Relaxed surfaces of LiSi6N4 (Cc)

Miller indices refer to the conventional cell with roughly a = 4.9 Å, b = 44.9 Å, c = 5.3 Å, beta = 90.2°. A slab's termination, or an adsorbate's site, needn't be the most stable one. Unless it was free, the lattice is the bulk crystal's, which may come from another functional.

A (010) slab (4 Li, 16 N and 24 Si atoms), relaxed in r2SCAN:
44
Lattice="4.8565 0 0 -0.0172 5.2886 0 0 0 34.426" pbc="T T F"
Si 1.104 4.316 6.734
Si 4.531 0.591 7.603
Si 0.148 2.765 8.286
Si 2.449 5.232 8.477
Si 1.689 1.748 9.749
Si 3.306 3.485 9.729
Si 1.035 0.907 11.874
Si 3.438 4.439 11.878
N 4.176 0.722 12.158
N 1.731 4.641 12.212
N 1.728 1.965 13.095
N 4.157 3.385 13.087
Si 3.466 1.793 13.373
Si 1.031 3.551 13.393
Li 1.078 0.864 14.914
N 3.831 1.214 14.908
N 1.39 4.119 14.931
Li 3.495 4.467 14.925
Si 3.449 1.795 16.438
Si 1.015 3.517 16.451
N 1.707 1.919 16.731
N 4.131 3.389 16.747
N 4.139 0.745 17.679
N 1.699 4.564 17.695
Si 1.024 0.873 17.975
Si 3.44 4.439 17.988
N 1.398 1.475 19.495
Li 3.504 1.823 19.501
Li 1.07 3.508 19.512
N 3.822 3.858 19.518
Si 1.04 0.907 21.033
Si 3.457 4.437 21.053
N 4.165 0.741 21.339
N 1.719 4.61 21.331
N 1.739 1.996 22.214
N 4.167 3.366 22.268
Si 3.446 1.795 22.548
Si 1.026 3.552 22.552
Si 3.315 0.841 24.697
Si 1.681 4.393 24.677
Si 2.458 2.588 25.949
Si 0.156 0.121 26.14
Si 4.523 3.235 26.823
Si 1.112 1.672 27.692
